Cs4F2ICl (P4/mnc)

This crystal was built from Cs2FBr (P4/mbm; itself a randomly generated crystal) by replacing Br by I, then replacing 50% of the I by Cl in an ordered pattern, then rearranging the Cl and I atoms into a pattern of space group P4/mnc.

Structure relaxed by PBEsol in the program VASP. Also run on that structure: the hybrid PBE0@PBE (GPAW) and r2SCAN (Quantum ESPRESSO). Relaxed separately: the machine-learned potential SevenNet-l3i5.

Computing times, on virtual CPUs of a shared server
Method | k-points | One run
PBEsol (VASP) | 3×3×3 | not given
r2SCAN (Quantum ESPRESSO) | 3×3×3 | 5.1 min on 8 CPUs
PBE0@PBE (GPAW) | 2×2×2 | not given
SevenNet-l3i5 | n/a | under 1 s on 1 CPU
One run is the wall time to compute the 16-atom cell from scratch, at fixed geometry with those k-points, plus any analysis of its bands, orbitals and charges, which differs between methods.

A machine-learned potential finds that this structure, once disturbed, distorts and gains at least 38 meV per atom. Spin-orbit coupling is left out of the properties listed below, though the crystal holds I. The formation energy's elemental references include the I2 molecule.

The crystal is tetragonal, P4/mnc (No. 128), with a = 8.412 Å, c = 8.097 Å. Its sites are F 4c (0, 1/2, 0); Cl 2a (0, 0, 0); I 2b (0, 0, 1/2); Cs 8g (0.332, 0.168, 1/4). Cs has 2 Cl at 3.73, 2 F at 2.85 and 2 I at 3.73 Å.

Property | Method and value
Band gap (eV) | PBEsol gives 3.77, PBE0@PBE gives 5.72, r2SCAN gives 4.45
Formation energy (eV/atom) | PBEsol gives −2.181, SevenNet-l3i5 gives −2.153
Volume per atom (Å³) | PBEsol gives 35.81, SevenNet-l3i5 gives 39.25
Bulk modulus (GPa) | SevenNet-l3i5 gives 11

In PBEsol the gap is direct in this ordered cell; the valence edge is mainly I p and Cl p.

At 0 K, SevenNet-l3i5 finds it unstable, with imaginary vibration at the zone centre (down to 27i cm⁻¹). In PBEsol another ordering, of space group P4/m, lies 14 meV/atom lower.